Relaxed crystal structures

AlSi2C2N (P63mc), relaxed in r2SCAN:
{"group": "P6_3mc", "cell": {"a": 3.082, "c": 15.108}, "sites": [["Si", "2b", "1/3", "2/3", 0], ["C", "2b", "1/3", "2/3", 0.1279], ["Si", "2b", "1/3", "2/3", 0.6663], ["N", "2b", "1/3", "2/3", 0.7849], ["Al", "2b", "1/3", "2/3", 0.3299], ["C", "2b", "1/3", "2/3", 0.4612]]}
